Relaxed structures from a DFT study of Cr on Si's site in SiC (P63mc); 4H polytype, hexagonal (h) Si site, neutral

They can include metastable forms, forms that only their symmetry keeps from distorting, and reference structures, such as a clean host or a free molecule. Many lattices were held, and may come from another functional.

A supercell with the defect (36 C, 1 Cr and 35 Si atoms, net moment 2 μB), relaxed in r2SCAN:
72
Lattice="9.228 0 0 4.614 7.9917 0 0 0 10.0714" pbc="T T T"
Si 3.075 0 0
Si 6.152 0 0
Si 4.614 2.664 0
Si 3.076 5.327 0
Si 6.151 5.328 0
Si 9.227 5.327 0
C 1.586 2.691 1.866
C 4.614 2.663 1.888
C 7.642 2.692 1.866
C 6.152 5.328 1.888
C 9.227 5.33 1.888
C 12.303 5.328 1.888
C 4.613 7.936 1.867
C 7.691 7.991 1.888
C 10.764 7.99 1.888
Si 3.082 1.772 2.522
Si 6.146 1.772 2.522
Cr 9.227 1.776 2.513
Si 4.613 4.44 2.519
Si 7.689 4.447 2.522
Si 10.765 4.446 2.522
Si 6.157 7.101 2.522
Si 9.227 7.104 2.518
Si 12.297 7.1 2.522
C 3.078 1.776 4.414
C 6.149 1.776 4.413
C 4.613 4.44 4.413
C 7.688 4.442 4.414
C 10.766 4.441 4.413
C 6.152 7.102 4.413
C 9.227 7.103 4.411
C 12.302 7.101 4.414
C 9.227 1.776 4.469
Si 3.076 0 5.036
Si 6.151 -0.001 5.036
Si 1.543 2.666 5.038
Si 4.614 2.664 5.036
Si 7.684 2.667 5.038
Si 3.075 5.327 5.036
Si 6.151 5.328 5.036
Si 9.227 5.328 5.036
Si 4.613 7.986 5.038
C 3.076 -0.001 6.923
C 6.151 -0.001 6.923
C 1.541 2.666 6.927
C 4.613 2.663 6.922
C 7.685 2.666 6.927
C 3.075 5.328 6.922
C 6.152 5.328 6.922
C 9.227 5.329 6.923
C 4.613 7.987 6.927
Si 1.538 0.887 7.551
Si 4.613 0.888 7.554
Si 7.688 0.887 7.551
Si 3.078 3.553 7.552
Si 6.149 3.553 7.552
Si 9.228 3.553 7.551
Si 4.613 6.212 7.552
Si 7.689 6.215 7.554
Si 10.766 6.215 7.554
C 1.538 0.887 9.444
C 4.613 0.888 9.448
C 7.688 0.887 9.444
C 3.08 3.554 9.442
C 6.147 3.554 9.442
C 9.228 3.553 9.444
C 4.613 6.21 9.442
C 7.689 6.215 9.448
C 10.765 6.215 9.448
Si 1.54 2.664 10.059
Si 7.688 2.665 10.059
Si 4.613 7.989 10.059

A supercell with the defect (128 C, 1 Cr and 127 Si atoms, net moment 2 μB), relaxed in r2SCAN:
256
Lattice="12.304 0 0 6.152 10.6556 0 0 0 20.1428" pbc="T T T"
Si 3.075 -0.001 0
Si 6.151 -0.001 0
Si 4.614 2.663 -0.002
Si 7.688 2.663 -0.001
Si 3.076 5.328 -0.001
Si 6.151 5.327 -0.001
Si 9.226 5.327 0
Si 12.303 5.327 0
Si 4.613 7.99 -0.001
Si 7.689 7.99 0
Si 10.765 7.991 0
Si 13.841 7.991 0
Si 15.379 10.654 0
C 1.59 2.694 1.867
C 4.621 2.664 1.887
C 7.684 2.664 1.887
C 10.715 2.691 1.867
C 3.08 5.334 1.887
C 6.152 5.328 1.887
C 9.225 5.333 1.887
C 12.303 5.33 1.889
C 4.611 7.986 1.887
C 7.693 7.987 1.887
C 10.766 7.991 1.888
C 13.841 7.991 1.888
C 6.15 10.599 1.867
C 9.23 10.653 1.889
C 12.303 10.654 1.888
C 15.376 10.653 1.888
Si 3.087 1.772 2.524
Si 6.153 1.775 2.52
Si 9.221 1.772 2.522
Cr 12.308 1.78 2.513
Si 4.616 4.441 2.519
Si 7.691 4.441 2.519
Si 10.762 4.449 2.521
Si 13.845 4.452 2.523
Si 6.153 7.104 2.518
Si 9.228 7.104 2.519
Si 12.304 7.106 2.519
Si 15.38 7.106 2.52
Si 7.696 9.76 2.521
Si 10.768 9.767 2.519
Si 13.84 9.767 2.519
Si 16.911 9.763 2.522
C 3.082 1.778 4.415
C 6.154 1.777 4.413
C 9.226 1.778 4.415
C 4.616 4.442 4.413
C 7.692 4.442 4.413
C 10.765 4.444 4.414
C 13.846 4.445 4.415
C 6.154 7.105 4.413
C 9.23 7.105 4.413
C 12.306 7.106 4.413
C 15.382 7.106 4.413
C 7.693 9.766 4.414
C 10.768 9.769 4.413
C 13.843 9.769 4.413
C 16.918 9.766 4.415
C 12.307 1.778 4.469
Si 3.077 0 5.037
Si 6.153 0 5.037
Si 9.228 0 5.038
Si 1.545 2.668 5.04
Si 4.617 2.665 5.038
Si 7.689 2.665 5.038
Si 10.761 2.668 5.039
Si 3.078 5.33 5.038
Si 6.153 5.329 5.037
Si 9.228 5.33 5.038
Si 12.304 5.329 5.037
Si 4.615 7.991 5.038
Si 7.691 7.991 5.038
Si 10.767 7.992 5.036
Si 13.843 7.992 5.037
Si 6.153 10.65 5.039
C 3.076 0 6.924
C 6.152 0 6.924
C 9.228 0 6.925
C 1.542 2.667 6.93
C 4.615 2.665 6.925
C 7.689 2.665 6.925
C 10.762 2.666 6.929
C 3.077 5.329 6.925
C 6.152 5.328 6.925
C 9.227 5.328 6.925
C 12.304 5.328 6.924
C 4.614 7.991 6.925
C 7.69 7.991 6.925
C 10.766 7.992 6.924
C 13.842 7.992 6.924
C 6.152 10.651 6.929
Si 1.537 0.887 7.555
Si 4.613 0.888 7.555
Si 7.689 0.888 7.555
Si 10.765 0.887 7.555
Si 3.078 3.553 7.558
Si 6.151 3.552 7.556
Si 9.225 3.552 7.558
Si 12.303 3.551 7.555
Si 4.614 6.215 7.556
Si 7.689 6.215 7.556
Si 10.765 6.215 7.555
Si 13.842 6.215 7.555
Si 6.151 8.877 7.558
Si 9.227 8.879 7.555
Si 12.303 8.879 7.555
Si 15.379 8.879 7.555
C 1.536 0.886 9.449
C 4.612 0.886 9.448
C 7.688 0.886 9.448
C 10.764 0.886 9.449
C 6.15 3.55 9.449
C 12.302 3.55 9.449
C 4.612 6.214 9.449
C 7.688 6.214 9.449
C 10.764 6.214 9.448
C 13.84 6.214 9.448
C 9.226 8.878 9.448
C 12.302 8.878 9.448
C 15.378 8.878 9.448
C 3.075 3.551 9.451
C 9.225 3.551 9.45
C 6.15 8.877 9.45
Si 3.075 -0.001 10.072
Si 6.151 -0.001 10.071
Si 9.227 -0.001 10.072
Si 1.537 2.663 10.072
Si 4.613 2.663 10.072
Si 7.689 2.663 10.072
Si 10.765 2.663 10.072
Si 3.075 5.327 10.072
Si 6.151 5.327 10.072
Si 9.227 5.327 10.072
Si 12.303 5.327 10.072
Si 4.613 7.99 10.072
Si 7.689 7.99 10.072
Si 10.765 7.991 10.071
Si 13.841 7.991 10.071
Si 6.151 10.654 10.072
C 0 0 11.959
C 3.076 0 11.959
C 6.152 0 11.959
C 9.228 0 11.959
C 1.538 2.664 11.959
C 4.614 2.664 11.96
C 7.69 2.664 11.959
C 10.766 2.664 11.959
C 3.076 5.328 11.96
C 6.152 5.328 11.959
C 9.228 5.328 11.959
C 12.304 5.328 11.959
C 4.614 7.991 11.959
C 7.69 7.991 11.959
C 10.766 7.992 11.959
C 13.842 7.992 11.959
Si 3.077 1.776 12.589
Si 6.153 1.776 12.589
Si 9.229 1.776 12.589
Si 12.305 1.777 12.589
Si 4.615 4.44 12.59
Si 7.691 4.44 12.59
Si 10.767 4.441 12.589
Si 13.843 4.441 12.589
Si 6.153 7.104 12.59
Si 9.229 7.105 12.589
Si 12.305 7.104 12.589
Si 15.38 7.105 12.589
Si 7.691 9.768 12.589
Si 10.767 9.768 12.589
Si 13.842 9.768 12.589
Si 16.919 9.768 12.589
C 3.078 1.778 14.482
C 6.154 1.777 14.482
C 9.23 1.777 14.482
C 12.306 1.778 14.482
C 4.616 4.442 14.483
C 7.692 4.442 14.483
C 10.768 4.442 14.482
C 13.844 4.442 14.482
C 6.154 7.106 14.483
C 9.23 7.106 14.482
C 12.306 7.106 14.483
C 15.382 7.106 14.482
C 7.692 9.769 14.482
C 10.768 9.769 14.483
C 13.844 9.769 14.483
C 16.92 9.769 14.482
Si 0.001 0.001 15.105
Si 3.077 0.001 15.106
Si 6.153 0.001 15.107
Si 9.229 0.001 15.105
Si 1.539 2.665 15.105
Si 4.615 2.664 15.105
Si 7.691 2.664 15.105
Si 10.767 2.665 15.105
Si 3.077 5.329 15.105
Si 6.153 5.329 15.106
Si 9.229 5.329 15.105
Si 12.305 5.329 15.106
Si 4.615 7.993 15.105
Si 7.692 7.992 15.105
Si 10.767 7.993 15.107
Si 13.843 7.993 15.107
C 0 0 16.992
C 3.077 0 16.993
C 6.152 0 16.994
C 9.227 0 16.993
C 1.539 2.664 16.992
C 4.615 2.663 16.992
C 7.689 2.663 16.992
C 10.766 2.664 16.992
C 3.076 5.329 16.992
C 6.152 5.328 16.993
C 9.228 5.329 16.992
C 12.304 5.329 16.993
C 4.613 7.992 16.992
C 7.691 7.991 16.992
C 10.766 7.992 16.995
C 13.842 7.992 16.994
Si 1.538 0.887 17.621
Si 4.613 0.887 17.625
Si 7.689 0.887 17.625
Si 10.764 0.887 17.621
Si 3.077 3.552 17.619
Si 6.151 3.551 17.624
Si 9.226 3.552 17.62
Si 12.303 3.552 17.621
Si 4.613 6.215 17.624
Si 7.69 6.215 17.624
Si 10.765 6.215 17.625
Si 13.841 6.215 17.625
Si 6.151 8.877 17.62
Si 9.227 8.879 17.625
Si 12.303 8.879 17.625
Si 15.379 8.879 17.625
C 1.537 0.886 19.514
C 4.612 0.886 19.519
C 7.688 0.886 19.519
C 10.762 0.885 19.514
C 3.079 3.553 19.51
C 6.15 3.551 19.517
C 9.222 3.553 19.511
C 12.302 3.551 19.515
C 4.612 6.214 19.517
C 7.688 6.214 19.518
C 10.764 6.214 19.519
C 13.84 6.214 19.519
C 6.15 8.873 19.511
C 9.226 8.878 19.519
C 12.302 8.878 19.519
C 15.378 8.878 19.519
Si 1.54 2.665 20.129
Si 10.762 2.663 20.131
Si 6.15 10.652 20.131

A supercell with the defect (36 C, 1 Cr and 35 Si atoms, net moment 2 μB), relaxed in HSE06 with r2SCAN's correction to the forces for the k-mesh:
72
Lattice="9.2062 0 0 4.6031 7.9728 0 0 0 10.0483" pbc="T T T"
Si 4.6 2.656 0
Si 6.134 5.313 0
Si 9.203 5.313 0.001
Si 12.272 5.313 0
Si 7.668 7.971 0.001
Si 10.737 7.971 0.001
C 1.58 2.683 1.864
C 4.603 2.656 1.884
C 7.627 2.684 1.864
C 3.068 5.315 1.884
C 6.138 5.315 1.884
C 9.206 5.317 1.885
C 4.603 7.919 1.864
C 7.674 7.971 1.885
C 10.739 7.971 1.885
Si 3.078 1.77 2.517
Si 6.134 1.77 2.517
Cr 9.21 1.774 2.506
Si 4.605 4.431 2.514
Si 7.674 4.439 2.517
Si 10.743 4.438 2.517
Si 6.146 7.085 2.517
Si 9.209 7.089 2.513
Si 12.271 7.085 2.517
C 3.078 1.778 4.404
C 6.141 1.778 4.404
C 4.609 4.435 4.403
C 7.676 4.438 4.404
C 10.748 4.437 4.404
C 6.145 7.091 4.404
C 9.212 7.093 4.401
C 12.28 7.09 4.404
C 9.212 1.778 4.455
Si 3.072 0.003 5.025
Si 6.14 0.003 5.025
Si 1.543 2.664 5.027
Si 4.606 2.661 5.025
Si 7.669 2.664 5.027
Si 3.071 5.318 5.025
Si 6.14 5.319 5.025
Si 9.209 5.319 5.025
Si 4.606 7.97 5.027
C 3.07 -0.001 6.907
C 6.137 -0.001 6.907
C 1.539 2.66 6.912
C 4.604 2.657 6.907
C 7.669 2.66 6.912
C 3.069 5.315 6.907
C 6.138 5.315 6.907
C 9.207 5.316 6.907
C 4.604 7.968 6.912
Si 1.533 0.883 7.534
Si 4.601 0.884 7.537
Si 7.669 0.883 7.534
Si 3.07 3.543 7.536
Si 6.132 3.543 7.536
Si 9.204 3.542 7.534
Si 4.601 6.195 7.536
Si 7.669 6.199 7.537
Si 10.739 6.198 7.537
C 1.529 0.879 9.422
C 4.597 0.881 9.427
C 7.664 0.88 9.422
C 3.067 3.541 9.421
C 6.127 3.541 9.421
C 9.2 3.54 9.422
C 4.596 6.191 9.421
C 7.665 6.196 9.427
C 10.734 6.196 9.427
Si 1.534 2.656 10.035
Si 7.666 2.657 10.036
Si 4.599 7.967 10.036

A supercell with the defect (36 C, 1 Cr and 35 Si atoms, net moment 2 μB), relaxed in PBEsol with r2SCAN's correction to the forces for the k-mesh:
72
Lattice="9.2371 0 0 4.6185 7.9995 0 0 0 10.0796" pbc="T T T"
Si 4.615 2.664 0.001
Si 6.154 5.331 0.001
Si 9.233 5.33 0.001
Si 12.312 5.33 0.001
Si 7.693 7.997 0.001
Si 10.773 7.997 0
C 1.575 2.685 1.875
C 4.619 2.665 1.891
C 7.662 2.686 1.873
C 3.078 5.333 1.89
C 6.158 5.333 1.89
C 9.237 5.335 1.89
C 4.617 7.958 1.874
C 7.7 7.998 1.89
C 10.774 7.997 1.89
Si 3.086 1.775 2.526
Si 6.157 1.774 2.526
Cr 9.238 1.778 2.518
Si 4.621 4.446 2.523
Si 7.702 4.452 2.526
Si 10.776 4.451 2.526
Si 6.167 7.112 2.526
Si 9.239 7.112 2.52
Si 12.311 7.11 2.526
C 3.089 1.784 4.418
C 6.162 1.784 4.417
C 4.625 4.45 4.417
C 7.702 4.453 4.418
C 10.784 4.453 4.418
C 6.166 7.115 4.418
C 9.244 7.117 4.415
C 12.321 7.114 4.418
C 9.244 1.784 4.458
Si 3.083 0.003 5.041
Si 6.16 0.003 5.041
Si 1.548 2.673 5.039
Si 4.622 2.67 5.041
Si 7.696 2.673 5.039
Si 3.082 5.336 5.041
Si 6.161 5.337 5.041
Si 9.24 5.338 5.041
Si 4.621 7.998 5.039
C 1.544 2.668 6.931
C 4.62 2.666 6.929
C 7.695 2.668 6.931
C 3.08 5.333 6.929
C 6.159 5.333 6.929
C 9.238 5.334 6.929
C 4.619 7.996 6.931
C 7.699 7.999 6.929
C 10.776 7.999 6.929
Si 1.538 0.886 7.556
Si 4.617 0.887 7.561
Si 7.695 0.886 7.556
Si 3.08 3.554 7.559
Si 6.154 3.554 7.559
Si 9.236 3.554 7.556
Si 4.617 6.217 7.559
Si 7.695 6.219 7.561
Si 10.775 6.219 7.561
C 1.534 0.882 9.45
C 4.612 0.883 9.456
C 7.689 0.883 9.45
C 3.076 3.552 9.452
C 6.148 3.552 9.452
C 9.231 3.552 9.45
C 4.611 6.213 9.452
C 7.691 6.216 9.456
C 10.77 6.217 9.456
Si 7.695 2.664 10.068
Si 10.773 2.663 10.07
Si 13.851 7.998 10.068
